Relaxed point defects in Ru3Ge5As2 (I-43m)

Each is one defect in a periodic cell, named by the atoms that it adds and removes. Nearby atoms may have rearranged, and its site needn't be the most stable one. Unless it was free, the lattice is the bulk crystal's, which may come from another functional.

One interstitial H atom (As4Ge10HRu6), relaxed in r2SCAN with the lattice free:
21
Lattice="-4.3361 -4.3273 4.3464 4.3256 -4.3359 -4.3656 4.341 -4.3168 4.3617" pbc="T T T"
Ru 4.317 -4.336 -1.411
Ge 4.32 -6.493 -0.026
Ge 2.146 -4.384 0.029
As 1.381 -7.302 1.358
Ge 7.092 -7.131 1.368
Ru 4.331 -4.332 1.394
Ge 1.467 -1.5 1.489
Ge 4.31 -8.633 2.184
Ge -0.011 -4.34 2.158
Ge 2.833 -5.829 2.851
Ge -2.839 -2.852 2.864
As 2.942 -2.948 2.942
H -0.617 -7.073 3.031
As 5.708 -5.7 2.969
Ru 4.322 -10.065 4.338
Ge 2.158 -8.647 4.338
Ru -1.4 -4.335 4.35
Ru 1.385 -4.33 4.339
Ru 4.333 -7.263 4.35
Ge 0.042 -6.442 4.564
As 2.958 -5.691 5.741
